Relaxed structures from a DFT study of Ti substituting for Al at the coincidence interface of Al3Sc(111) with O-terminated α-quartz SiO2(0001)

They can include metastable forms and reference structures, such as a clean host or a free molecule. Learned potentials proposed many of the starting structures, and made any amorphous part.

A periodic cell (Al59O48Sc20Si20Ti), relaxed in r2SCAN with the first 24 atoms held:
148
Lattice="8.6688 5.0049 0 -8.6688 5.0049 0 -0.9895 0.6145 26.0755" pbc="T T T"
Si -1.861 3.516 21.544
Si -6.321 6.066 21.567
Si 2.376 6.011 21.687
Si -1.43 8.113 21.749
O 2.099 2.583 21.96
O -2.145 4.993 22.058
O 1.904 7.372 22.425
O -1.345 9.436 22.685
O -1.459 2.54 22.798
O 2.559 5.065 23.048
O -6.461 5.19 22.994
O -0.917 7.055 22.97
Al 2.22 3.282 23.623
Al -2.137 5.674 23.707
Al 2.312 8.431 23.849
Sc 6.624 5.895 24.072
Al -0.446 3.307 24.202
Sc 0.767 5.935 24.161
Al -0.732 8.459 24.285
Al -3.807 3.241 24.42
Al 3.835 5.717 24.376
Sc -4.898 5.806 24.434
Al -7.719 5.936 24.428
Al -3.647 8.241 24.405
Sc -1.057 3.588 0.397
Al 3.338 6.02 0.431
Sc 1.838 8.48 0.44
Al 0.364 1.058 0.515
Al 1.861 3.582 0.495
Al 0.387 6.034 0.502
Al -1.092 8.563 0.48
Al -3.942 3.542 0.643
Al -5.394 6.006 0.587
Al 6.2 6.016 0.575
Al -2.512 6.064 0.618
Sc 4.699 3.496 0.654
Al -1.033 1.866 2.869
Sc 1.851 1.863 2.886
Al -5.39 4.347 2.903
Al -2.473 4.337 2.904
Al 0.393 4.356 2.864
Al 3.27 4.365 2.899
Al 6.189 4.361 2.935
Al -3.926 6.845 2.945
Sc 4.73 6.836 2.913
Sc -1.032 6.873 2.885
Al 1.847 6.855 2.871
Al 0.404 9.374 2.869
Al -6.807 5.181 5.238
Al -1.024 5.176 5.244
Al 0.425 7.689 5.238
Al -2.459 2.681 5.252
Al 0.42 2.683 5.258
Al 3.31 2.686 5.264
Sc -3.909 5.17 5.283
Sc 1.861 5.188 5.254
Al 4.758 5.174 5.273
Sc 7.648 5.191 5.264
Al -2.464 7.678 5.279
Al 3.316 7.674 5.27
Al 0.407 0.989 7.631
Sc -1.022 3.502 7.615
Al 1.859 3.534 7.624
Al -5.355 6.008 7.59
Al 0.419 6.007 7.618
Al 3.32 6.015 7.631
Al 6.199 6.007 7.631
Al -1.007 8.504 7.608
Sc 1.872 8.516 7.582
Al -3.898 3.504 7.651
Sc 4.742 3.507 7.656
Al -2.466 5.993 7.655
Sc 1.917 1.876 9.913
Al -5.293 4.335 9.917
Al 6.345 4.373 9.919
Al 1.878 6.669 9.935
Al -0.97 1.796 9.986
Al 0.443 4.327 10.037
Al -3.877 6.744 9.955
Sc -0.971 6.823 9.989
Sc 4.779 6.847 9.994
Al 0.451 9.288 10.069
Al -2.346 4.263 10.237
Al 3.343 4.352 10.234
Al -2.604 7.616 12.142
Ti 2.247 8.108 12.128
Al 5.184 5.001 12.227
Al -7.212 5.526 12.205
Al 2.188 3.096 12.456
Sc -4.248 4.86 12.452
Al -0.177 6.854 12.718
Sc -1.033 2.158 12.844
O 0.599 3.509 13.256
O -4.849 3.083 13.425
O -3.464 6.554 13.364
O -8.634 5.539 13.485
O 5.717 6.278 13.484
O 0.863 8.044 13.705
O 3.135 3.138 13.95
O -0.565 5.735 14.005
Si 4.537 6.992 14.387
Si 0.099 4.404 14.525
Si -4.424 7.166 14.53
Si 0.26 9.308 14.546
O 3.506 5.863 14.927
O -1.034 3.304 15.059
O -5.083 5.79 15.119
O -1.128 8.79 15.166
O -3.457 2.703 15.674
O 1.196 4.715 15.656
O -7.487 4.9 15.733
O -3.533 7.844 15.68
Si 2.543 5.441 16.175
Si -2.062 3.161 16.34
Si -6.1 5.479 16.335
Si -2.15 8.328 16.324
O 2.199 6.826 16.947
O -2.193 4.6 17.029
O -5.466 4.307 17.232
O 3.212 4.385 17.201
O 6.19 4.625 17.208
O -6.276 6.828 17.211
O -1.522 7.151 17.233
O -1.515 2.059 17.385
Si -1.701 5.765 18.045
Si 2.791 7.938 17.961
Si 2.806 3.108 18.12
Si 6.96 5.654 18.172
O 4.134 7.367 18.642
O -0.272 10.035 18.558
O -0.27 5.371 18.664
O 1.519 3.485 19.008
O -4.609 7.781 19.088
O 1.676 8.271 19.072
O -2.811 5.898 19.206
O 6.057 5.823 19.504
Si 0.569 9.256 19.702
Si 0.448 4.415 19.76
Si 4.844 6.789 19.967
Si -3.777 6.826 20.111
O -0.659 3.473 20.448
O -0.398 8.264 20.53
O -7.405 5.402 20.58
O 1.163 5.391 20.839
O 3.737 5.993 20.838
O -3.219 2.959 20.857
O -4.828 5.897 20.931
O -2.871 7.734 21.118

A periodic cell (Al59O48Sc20Si20Ti), relaxed in r2SCAN with the first 24 atoms held:
148
Lattice="8.6688 5.0049 0 -8.6688 5.0049 0 -0.9895 0.6145 26.0755" pbc="T T T"
Si -1.861 3.516 21.544
Si -6.321 6.066 21.567
Si 2.376 6.011 21.687
Si -1.43 8.113 21.749
O 2.099 2.583 21.96
O -2.145 4.993 22.058
O 1.904 7.372 22.425
O -1.345 9.436 22.685
O -1.459 2.54 22.798
O 2.559 5.065 23.048
O -6.461 5.19 22.994
O -0.917 7.055 22.97
Al 2.22 3.282 23.623
Al -2.137 5.674 23.707
Al 2.312 8.431 23.849
Sc 6.624 5.895 24.072
Al -0.446 3.307 24.202
Sc 0.767 5.935 24.161
Al -0.732 8.459 24.285
Al -3.807 3.241 24.42
Al 3.835 5.717 24.376
Sc -4.898 5.806 24.434
Al -7.719 5.936 24.428
Al -3.647 8.241 24.405
Sc -1.083 3.588 0.399
Al 3.312 6.021 0.43
Sc 1.807 8.48 0.445
Al 0.334 1.056 0.513
Al 1.83 3.584 0.501
Al 0.353 6.035 0.497
Al -1.122 8.564 0.481
Al -3.973 3.534 0.638
Al -5.421 6.002 0.588
Al 6.168 6.017 0.577
Al -2.544 6.063 0.622
Sc 4.664 3.495 0.65
Al -1.088 1.862 2.871
Sc 1.795 1.859 2.881
Al -5.445 4.341 2.903
Al -2.526 4.333 2.904
Al 0.342 4.358 2.867
Al 3.219 4.361 2.906
Al 6.129 4.356 2.938
Al -3.98 6.843 2.942
Sc 4.674 6.835 2.918
Sc -1.086 6.873 2.883
Al 1.792 6.853 2.878
Al 0.35 9.37 2.876
Al 0.339 2.682 5.245
Al -6.886 5.176 5.243
Al 0.347 7.688 5.246
Al -2.543 2.675 5.262
Al 3.231 2.676 5.261
Sc -3.989 5.161 5.27
Al -1.1 5.184 5.25
Sc 1.791 5.186 5.267
Al 4.674 5.178 5.295
Sc 7.557 5.183 5.262
Al -2.546 7.673 5.273
Al 3.236 7.67 5.283
Al 0.296 0.98 7.598
Sc -1.11 3.515 7.602
Al 1.773 3.523 7.614
Al -5.449 5.984 7.576
Al -2.579 5.981 7.629
Al 0.334 5.999 7.617
Al -1.125 8.507 7.611
Sc 1.767 8.486 7.628
Al -4.002 3.48 7.661
Sc 4.652 3.48 7.656
Al 3.233 5.997 7.692
Al 6.087 5.989 7.673
Sc 1.772 1.835 9.841
Al -1.118 1.816 9.924
Al -5.479 4.307 9.933
Sc -1.102 6.814 9.919
Al -3.997 6.805 10.007
Al 0.288 9.345 9.986
Al -2.452 4.26 10.145
Al 0.351 4.328 10.055
Al 6.105 4.373 10.148
Sc 4.653 6.855 10.092
Al 3.236 4.342 10.209
Al 1.746 6.752 10.195
Al -7.008 5.366 12.082
Al -2.465 7.604 12.184
Al 2.251 2.966 12.336
Sc -4.156 4.89 12.382
Al 0.006 6.715 12.531
Al 2.521 7.931 12.461
Sc -0.917 1.873 12.738
Ti 4.691 4.761 12.656
O 0.769 3.195 13.362
O -8.462 5.28 13.357
O -3.277 6.43 13.431
O 5.844 6.244 13.536
O -4.68 3.13 13.571
O 3.537 3.306 13.642
O 1.112 7.852 13.731
O -0.361 5.54 13.768
Si 0.252 4.271 14.47
Si 4.742 7.012 14.47
Si -4.257 7.198 14.466
Si 0.422 9.138 14.5
O 3.71 5.818 14.922
O -5.176 6.015 15.076
O -0.962 8.589 15.11
O -0.894 3.313 15.167
O 1.368 4.712 15.549
O -3.441 7.911 15.648
O -7.434 4.859 15.703
O -3.317 2.695 15.785
Si 2.664 5.454 16.146
Si -6.1 5.547 16.317
Si -2.041 8.379 16.289
Si -1.935 3.241 16.416
O 2.312 6.872 16.848
O -2.147 4.719 16.999
O 6.351 4.796 16.994
O -5.4 4.374 17.174
O 3.271 4.401 17.216
O -6.326 6.857 17.237
O -1.53 7.27 17.343
O -1.424 2.204 17.543
Si 2.83 8 17.899
Si 2.812 3.133 18.134
Si -1.684 5.836 18.078
Si 6.995 5.722 18.151
O 4.139 7.438 18.638
O -0.279 10.056 18.579
O -0.252 5.418 18.676
O 1.536 3.543 19.012
O 1.657 8.3 18.962
O -4.605 7.773 19.087
O -2.804 5.895 19.23
O 5.986 5.773 19.416
Si 0.574 9.249 19.689
Si 0.443 4.442 19.771
Si 4.832 6.785 19.937
Si -3.776 6.828 20.123
O -0.66 3.486 20.441
O -0.382 8.256 20.531
O -7.379 5.38 20.569
O -3.194 2.919 20.845
O 3.712 5.995 20.798
O 1.141 5.404 20.866
O -4.823 5.899 20.941
O -2.871 7.749 21.114

A periodic cell (Al59O48Sc20Si20Ti), relaxed in r2SCAN with the first 24 atoms held:
148
Lattice="8.6688 5.0049 0 -8.6688 5.0049 0 -0.9895 0.6145 26.0755" pbc="T T T"
Si -1.861 3.516 21.544
Si -6.321 6.066 21.567
Si 2.376 6.011 21.687
Si -1.43 8.113 21.749
O 2.099 2.583 21.96
O -2.145 4.993 22.058
O 1.904 7.372 22.425
O -1.345 9.436 22.685
O -1.459 2.54 22.798
O 2.559 5.065 23.048
O -6.461 5.19 22.994
O -0.917 7.055 22.97
Al 2.22 3.282 23.623
Al -2.137 5.674 23.707
Al 2.312 8.431 23.849
Sc 6.624 5.895 24.072
Al -0.446 3.307 24.202
Sc 0.767 5.935 24.161
Al -0.732 8.459 24.285
Al -3.807 3.241 24.42
Al 3.835 5.717 24.376
Sc -4.898 5.806 24.434
Al -7.719 5.936 24.428
Al -3.647 8.241 24.405
Sc -1.08 3.597 0.393
Al 3.316 6.029 0.428
Sc 1.813 8.486 0.44
Al 0.34 1.064 0.51
Al 1.834 3.592 0.499
Al 0.361 6.043 0.501
Al -1.115 8.571 0.479
Al -3.968 3.544 0.637
Al -5.415 6.01 0.587
Al 6.177 6.023 0.574
Al -2.539 6.071 0.62
Sc 4.671 3.504 0.651
Al -1.077 1.878 2.866
Sc 1.806 1.875 2.883
Al -2.517 4.348 2.899
Al -5.436 4.353 2.898
Al 0.348 4.371 2.86
Al 3.223 4.382 2.897
Al 6.143 4.376 2.932
Al -3.971 6.855 2.939
Sc -1.079 6.892 2.883
Al 1.801 6.87 2.872
Sc 4.686 6.851 2.911
Al 0.362 9.385 2.868
Al 0.35 2.702 5.247
Al -6.873 5.19 5.24
Al -1.086 5.194 5.24
Al 0.357 7.707 5.244
Al -2.532 2.689 5.263
Al 3.238 2.694 5.254
Sc -3.976 5.18 5.261
Sc 1.798 5.209 5.254
Al 4.691 5.206 5.28
Sc 7.581 5.205 5.251
Al -2.521 7.693 5.274
Al 3.248 7.692 5.268
Al 0.317 1.002 7.605
Al -3.983 3.517 7.64
Sc -1.097 3.54 7.607
Sc 4.643 3.496 7.61
Al 1.778 3.561 7.63
Al -5.44 6.004 7.588
Al -2.567 6.001 7.617
Al 0.338 6.034 7.596
Sc 1.798 8.502 7.618
Al 3.247 6.017 7.659
Al 6.11 5.992 7.69
Al -1.124 8.565 7.662
Al -1.137 1.763 9.921
Sc 1.77 1.881 9.871
Sc -1.067 6.785 9.92
Al -5.481 4.37 9.951
Al -3.964 6.798 9.952
Sc 4.628 6.936 10.04
Al 0.266 9.352 9.989
Al 0.346 4.342 10.065
Ti 6.075 4.335 10.082
Al -2.464 4.292 10.179
Al 3.252 4.357 10.158
Al 1.747 6.772 10.176
Al -7.027 5.373 12.085
Al -2.467 7.629 12.09
Al 5.324 5.19 12.262
Al 2.228 2.98 12.41
Al 2.513 7.941 12.44
Sc -4.165 4.901 12.451
Al -0.025 6.695 12.55
Sc -0.863 1.937 12.768
O 0.684 3.308 13.316
O -3.347 6.612 13.332
O -8.448 5.317 13.389
O -4.692 3.081 13.557
O 5.866 6.249 13.651
O 1.089 7.856 13.696
O 3.3 3.22 13.809
O -0.443 5.604 13.853
Si 0.186 4.312 14.504
Si 4.685 6.981 14.522
Si -4.329 7.227 14.483
Si 0.433 9.143 14.499
O 3.626 5.854 14.995
O -0.942 3.292 15.149
O -5.015 5.874 15.098
O -0.962 8.615 15.103
O 1.286 4.715 15.608
O -3.444 7.925 15.627
O -7.366 4.821 15.683
O -3.366 2.704 15.815
Si 2.599 5.45 16.189
Si -6.026 5.491 16.308
Si -2.048 8.375 16.277
Si -1.966 3.222 16.421
O 2.227 6.849 16.928
O -2.144 4.702 17.006
O 6.346 4.775 17.014
O -5.392 4.331 17.225
O 3.239 4.393 17.234
O -6.266 6.833 17.183
O -1.526 7.253 17.315
O -1.432 2.184 17.538
Si 2.819 7.964 17.946
Si 2.806 3.103 18.122
Si -1.678 5.83 18.071
Si 7.004 5.704 18.158
O 4.139 7.374 18.645
O -0.261 10.041 18.567
O -0.248 5.408 18.675
O 1.509 3.482 18.992
O 1.688 8.297 19.04
O -4.618 7.762 19.093
O -2.796 5.903 19.227
O 6.017 5.759 19.443
Si 0.577 9.254 19.703
Si 0.45 4.421 19.757
Si 4.848 6.761 19.952
Si -3.776 6.823 20.123
O -0.656 3.485 20.448
O -0.389 8.259 20.531
O -7.401 5.399 20.582
O -3.191 2.92 20.839
O 1.168 5.387 20.84
O 3.736 5.984 20.834
O -4.824 5.891 20.941
O -2.874 7.743 21.121

A periodic cell (Al59O48Sc20Si20Ti), relaxed in r2SCAN with the first 24 atoms held:
148
Lattice="8.6688 5.0049 0 -8.6688 5.0049 0 -0.9895 0.6145 26.0755" pbc="T T T"
Si -1.861 3.516 21.544
Si -6.321 6.066 21.567
Si 2.376 6.011 21.687
Si -1.43 8.113 21.749
O 2.099 2.583 21.96
O -2.145 4.993 22.058
O 1.904 7.372 22.425
O -1.345 9.436 22.685
O -1.459 2.54 22.798
O 2.559 5.065 23.048
O -6.461 5.19 22.994
O -0.917 7.055 22.97
Al 2.22 3.282 23.623
Al -2.137 5.674 23.707
Al 2.312 8.431 23.849
Sc 6.624 5.895 24.072
Al -0.446 3.307 24.202
Sc 0.767 5.935 24.161
Al -0.732 8.459 24.285
Al -3.807 3.241 24.42
Al 3.835 5.717 24.376
Sc -4.898 5.806 24.434
Al -7.719 5.936 24.428
Al -3.647 8.241 24.405
Sc -1.088 3.61 0.39
Al 3.308 6.041 0.427
Sc 1.804 8.498 0.445
Al 0.333 1.077 0.512
Al 1.825 3.605 0.502
Al 0.35 6.054 0.496
Al -1.124 8.583 0.48
Al -3.977 3.554 0.638
Al -5.426 6.023 0.587
Al 6.168 6.035 0.578
Al -2.552 6.081 0.625
Sc 4.662 3.514 0.65
Al -1.092 1.903 2.863
Sc 1.795 1.894 2.889
Al -5.451 4.377 2.905
Al -2.534 4.369 2.903
Al 0.332 4.39 2.861
Al 3.211 4.398 2.902
Al 6.123 4.394 2.933
Al -3.988 6.875 2.944
Sc -1.095 6.91 2.881
Al 1.787 6.886 2.874
Sc 4.668 6.871 2.913
Al 0.344 9.408 2.871
Al 0.332 2.739 5.24
Al -1.113 5.232 5.244
Sc 7.557 5.249 5.248
Al 0.338 7.741 5.224
Al -2.559 2.731 5.258
Al 3.215 2.723 5.28
Al -6.889 5.236 5.254
Sc -4.002 5.212 5.28
Sc 1.779 5.239 5.262
Al 4.667 5.224 5.281
Al -2.561 7.728 5.271
Al 3.234 7.72 5.278
Al 0.299 1.054 7.607
Sc -1.122 3.57 7.593
Al 1.766 3.589 7.612
Al -2.597 6.045 7.629
Al 0.318 6.055 7.621
Al 6.082 6.075 7.628
Sc 1.746 8.541 7.586
Al -1.132 8.562 7.572
Al -4.042 3.581 7.727
Sc 4.634 3.561 7.666
Al -5.448 6.01 7.674
Al 3.216 6.07 7.668
Sc 1.74 2 9.906
Al 6.241 4.439 9.913
Sc -1.139 6.884 9.905
Al 0.311 9.425 9.923
Al -1.116 1.889 9.981
Al 0.302 4.431 10.042
Al -4.039 6.733 10.002
Al -2.538 4.33 10.076
Al 1.726 6.842 10.105
Sc 4.661 6.88 10.052
Ti -5.602 4.335 10.179
Al 3.191 4.422 10.214
Al -7.047 5.453 12.043
Al -2.565 7.692 12.118
Al 5.15 5.072 12.248
Al 2.614 7.926 12.397
Al 2.208 3.07 12.458
Sc -3.946 4.772 12.515
Al -0.084 6.77 12.531
Sc -0.86 1.993 12.819
O 0.632 3.43 13.294
O -3.376 6.575 13.339
O -8.407 5.324 13.361
O -4.695 3.079 13.641
O 5.869 6.245 13.573
O 1.131 7.889 13.603
O 3.16 3.062 13.95
O -0.503 5.702 13.865
Si 0.136 4.404 14.502
Si 4.709 6.924 14.518
Si -4.331 7.169 14.518
Si 0.471 9.138 14.469
O 3.644 5.796 14.982
O -0.973 3.346 15.131
O -0.908 8.605 15.097
O -4.916 5.786 15.17
O -7.309 4.798 15.643
O 1.246 4.777 15.602
O -3.417 7.921 15.605
O -3.335 2.607 15.832
Si 2.599 5.439 16.177
Si -5.992 5.456 16.329
Si -2.017 8.351 16.254
Si -1.96 3.192 16.43
O 2.253 6.846 16.914
O -2.174 4.654 17.045
O 6.377 4.742 17.014
O 3.216 4.368 17.218
O -6.264 6.811 17.176
O -5.397 4.316 17.29
O -1.507 7.208 17.277
O -1.376 2.15 17.518
Si 2.829 7.929 17.97
Si 2.801 3.082 18.116
Si -1.676 5.808 18.069
Si 7.037 5.676 18.152
O 4.153 7.327 18.646
O -0.229 10.005 18.557
O -0.241 5.387 18.663
O 1.508 3.456 18.996
O -4.616 7.756 19.084
O 1.7 8.239 19.075
O -2.78 5.915 19.235
O 6.051 5.748 19.441
Si 0.595 9.226 19.708
Si 0.457 4.409 19.754
Si 4.868 6.735 19.958
Si -3.773 6.827 20.123
O -0.652 3.483 20.453
O -0.389 8.248 20.534
O -7.389 5.383 20.579
O -3.183 2.91 20.833
O 1.178 5.385 20.827
O 3.75 5.973 20.849
O -4.822 5.897 20.943
O -2.878 7.752 21.124

A periodic cell (Al59O48Sc20Si20Ti), relaxed in r2SCAN with the first 24 atoms held:
148
Lattice="8.6688 5.0049 0 -8.6688 5.0049 0 -0.9895 0.6145 26.0755" pbc="T T T"
Si -1.861 3.516 21.544
Si -6.321 6.066 21.567
Si 2.376 6.011 21.687
Si -1.43 8.113 21.749
O 2.099 2.583 21.96
O -2.145 4.993 22.058
O 1.904 7.372 22.425
O -1.345 9.436 22.685
O -1.459 2.54 22.798
O 2.559 5.065 23.048
O -6.461 5.19 22.994
O -0.917 7.055 22.97
Al 2.22 3.282 23.623
Al -2.137 5.674 23.707
Al 2.312 8.431 23.849
Sc 6.624 5.895 24.072
Al -0.446 3.307 24.202
Sc 0.767 5.935 24.161
Al -0.732 8.459 24.285
Al -3.807 3.241 24.42
Al 3.835 5.717 24.376
Sc -4.898 5.806 24.434
Al -7.719 5.936 24.428
Al -3.647 8.241 24.405
Sc -1.085 3.616 0.391
Al 3.313 6.049 0.424
Sc 1.807 8.506 0.444
Al 0.336 1.084 0.509
Al 1.829 3.613 0.498
Al 0.353 6.061 0.495
Al -1.121 8.589 0.477
Al -3.972 3.562 0.638
Al -5.422 6.034 0.58
Al 6.17 6.042 0.574
Al -2.547 6.089 0.622
Sc 4.666 3.523 0.65
Al -1.088 1.913 2.859
Sc 1.797 1.909 2.879
Al -5.445 4.391 2.902
Al -2.526 4.382 2.904
Al 0.337 4.406 2.859
Al 3.216 4.412 2.896
Al 6.13 4.405 2.93
Al -3.982 6.888 2.939
Sc -1.087 6.923 2.878
Al 1.792 6.902 2.869
Sc 4.673 6.883 2.91
Al 0.354 9.418 2.869
Al 0.333 2.755 5.237
Al -6.889 5.244 5.235
Al -1.103 5.252 5.247
Sc 7.563 5.253 5.242
Al 0.346 7.755 5.233
Al -2.541 2.746 5.253
Al 3.227 2.749 5.256
Sc -3.991 5.234 5.277
Al 4.674 5.246 5.279
Sc 1.784 5.262 5.252
Al -2.547 7.742 5.265
Al 3.234 7.742 5.267
Al 0.299 1.065 7.586
Al -4.004 3.564 7.647
Sc -1.113 3.608 7.608
Al 1.768 3.615 7.592
Sc 4.655 3.567 7.638
Al -5.452 6.072 7.593
Al -2.592 6.062 7.638
Al 0.331 6.084 7.622
Al 6.099 6.085 7.622
Al -1.114 8.582 7.585
Sc 1.773 8.573 7.608
Al 3.219 6.076 7.666
Sc 1.737 1.944 9.826
Al -1.121 1.91 9.915
Al -5.504 4.405 9.942
Sc -1.15 6.909 9.926
Al 6.216 4.489 9.953
Sc 4.652 6.946 10.012
Al 0.308 9.423 9.983
Al 0.349 4.43 10.091
Al 3.181 4.449 10.117
Al -4.088 6.904 10.053
Al -2.485 4.351 10.178
Al 1.717 6.869 10.153
Al -7.006 5.53 12.138
Al 4.954 4.966 12.219
Al -2.612 7.656 12.159
Al 2.432 8.031 12.413
Ti 2.432 3.091 12.501
Sc -4.223 4.971 12.467
Al -0.12 6.783 12.55
Sc -0.866 2.009 12.744
O 0.655 3.399 13.263
O -8.512 5.361 13.388
O 5.74 6.226 13.434
O -4.766 3.088 13.498
O -3.315 6.549 13.454
O 1.027 7.905 13.655
O -0.496 5.662 13.838
O 3.219 3.011 14.195
Si 4.646 6.959 14.411
Si 0.144 4.37 14.476
Si 0.401 9.187 14.492
Si -4.262 7.066 14.672
O 3.589 5.849 14.951
O -0.963 3.313 15.1
O -0.964 8.646 15.148
O -4.867 5.661 15.229
O 1.238 4.753 15.587
O -3.359 2.662 15.703
O -7.338 4.82 15.651
O -3.379 7.777 15.796
Si 2.582 5.434 16.162
Si -1.992 3.199 16.369
Si -6.006 5.42 16.352
Si -1.987 8.323 16.357
O 2.216 6.817 16.934
O -2.165 4.666 17.002
O 6.342 4.704 17.101
O 3.215 4.365 17.199
O -6.239 6.802 17.165
O -5.448 4.285 17.334
O -1.388 7.204 17.355
O -1.453 2.146 17.476
Si 2.796 7.889 17.994
Si 2.829 3.072 18.103
Si -1.645 5.774 18.072
Si 7.027 5.692 18.172
O 4.134 7.29 18.649
O -0.217 10.043 18.557
O -0.224 5.305 18.654
O 1.55 3.42 19.019
O -4.574 7.748 19.057
O 1.674 8.208 19.103
O -2.761 5.887 19.232
O 6.076 5.777 19.485
Si 0.587 9.233 19.707
Si 0.483 4.365 19.764
Si 4.868 6.744 19.971
Si -3.758 6.811 20.11
O -0.635 3.455 20.473
O -0.407 8.262 20.525
O -7.389 5.378 20.585
O -3.194 2.939 20.829
O 1.189 5.372 20.822
O -4.825 5.899 20.929
O 3.762 5.977 20.872
O -2.873 7.734 21.124

A periodic cell (Al59O48Sc20Si20Ti), relaxed in r2SCAN with the first 24 atoms held:
148
Lattice="8.6688 5.0049 0 -8.6688 5.0049 0 -0.9895 0.6145 26.0755" pbc="T T T"
Si -1.861 3.516 21.544
Si -6.321 6.066 21.567
Si 2.376 6.011 21.687
Si -1.43 8.113 21.749
O 2.099 2.583 21.96
O -2.145 4.993 22.058
O 1.904 7.372 22.425
O -1.345 9.436 22.685
O -1.459 2.54 22.798
O 2.559 5.065 23.048
O -6.461 5.19 22.994
O -0.917 7.055 22.97
Al 2.22 3.282 23.623
Al -2.137 5.674 23.707
Al 2.312 8.431 23.849
Sc 6.624 5.895 24.072
Al -0.446 3.307 24.202
Sc 0.767 5.935 24.161
Al -0.732 8.459 24.285
Al -3.807 3.241 24.42
Al 3.835 5.717 24.376
Sc -4.898 5.806 24.434
Al -7.719 5.936 24.428
Al -3.647 8.241 24.405
Sc -1.07 3.617 0.393
Al 3.327 6.05 0.428
Sc 1.823 8.508 0.443
Al 0.353 1.087 0.513
Al 1.846 3.614 0.499
Al 0.374 6.063 0.5
Al -1.104 8.592 0.479
Al -3.956 3.566 0.643
Al -5.408 6.036 0.581
Al 6.187 6.044 0.578
Al -2.529 6.094 0.62
Sc 4.685 3.526 0.656
Al -1.055 1.92 2.868
Sc 1.828 1.918 2.888
Al -5.417 4.394 2.904
Al -2.494 4.386 2.903
Al 0.369 4.41 2.866
Al 3.245 4.42 2.901
Al 6.164 4.415 2.936
Al -3.953 6.892 2.942
Sc -1.059 6.927 2.88
Al 1.821 6.904 2.872
Sc 4.705 6.891 2.919
Al 0.382 9.425 2.869
Al -6.845 5.251 5.237
Al 0.392 7.76 5.232
Al -2.488 2.757 5.26
Al 0.387 2.763 5.261
Al 3.265 2.756 5.271
Sc -3.951 5.234 5.267
Al -1.056 5.251 5.255
Sc 1.831 5.264 5.264
Al 4.72 5.261 5.289
Sc 7.614 5.267 5.251
Al -2.5 7.748 5.264
Al 3.28 7.741 5.276
Al 0.365 1.09 7.62
Al -3.95 3.584 7.646
Sc -1.058 3.607 7.637
Sc 4.735 3.583 7.614
Al -5.404 6.083 7.582
Al -2.529 6.063 7.627
Al 0.382 6.088 7.621
Al 6.163 6.106 7.632
Al -1.05 8.599 7.589
Sc 1.824 8.583 7.587
Al 1.853 3.654 7.694
Al 3.269 6.053 7.748
Sc 1.831 1.938 9.925
Al -5.45 4.409 9.931
Al 6.254 4.502 9.936
Al -3.993 6.841 9.916
Sc -1.066 6.915 9.918
Al -1.038 1.914 10.002
Sc 4.733 7.008 10.038
Al 0.376 9.411 9.955
Al 0.479 4.466 10.087
Al 1.814 6.831 10.063
Al -2.397 4.379 10.208
Ti 3.384 4.394 10.287
Al -7.074 5.436 12.12
Al -2.701 7.689 12.053
Al 4.954 5.09 12.269
Al 2.419 7.958 12.394
Al 2.279 3.145 12.515
Sc -4.253 4.913 12.46
Al -0.201 6.742 12.579
Sc -0.921 1.962 12.873
O 0.608 3.375 13.285
O -3.461 6.613 13.331
O -8.515 5.313 13.407
O -4.783 3.059 13.513
O 5.762 6.229 13.532
O 1.007 7.828 13.661
O -0.602 5.626 13.865
O 3.09 3.045 14.105
Si 0.092 4.348 14.487
Si 4.61 6.952 14.461
Si 0.4 9.123 14.499
Si -4.38 7.135 14.578
O 3.56 5.829 14.967
O -1.009 3.268 15.103
O -0.981 8.614 15.139
O -4.922 5.707 15.17
O 1.176 4.769 15.597
O -7.343 4.763 15.657
O -3.443 7.834 15.676
O -3.41 2.655 15.755
Si 2.539 5.416 16.167
Si -6.012 5.405 16.328
Si -2.054 8.308 16.308
Si -2.02 3.166 16.392
O -2.177 4.63 17.023
O 2.203 6.8 16.95
O 6.31 4.681 17.086
O 3.179 4.332 17.182
O -6.264 6.766 17.175
O -5.417 4.266 17.286
O -1.488 7.175 17.308
O -1.465 2.108 17.48
Si 2.806 7.89 17.982
Si 2.802 3.048 18.1
Si -1.674 5.762 18.07
Si 7.005 5.652 18.167
O 4.139 7.289 18.646
O -0.238 10.012 18.553
O -0.239 5.332 18.655
O 1.524 3.418 19.007
O -4.597 7.734 19.055
O 1.694 8.234 19.093
O -2.779 5.873 19.238
O 6.059 5.748 19.482
Si 0.589 9.232 19.707
Si 0.472 4.379 19.757
Si 4.867 6.736 19.969
Si -3.766 6.81 20.111
O -0.641 3.466 20.467
O -0.392 8.255 20.534
O -7.394 5.388 20.579
O -3.187 2.928 20.825
O 1.191 5.376 20.814
O -4.824 5.896 20.938
O 3.76 5.976 20.872
O -2.871 7.738 21.111
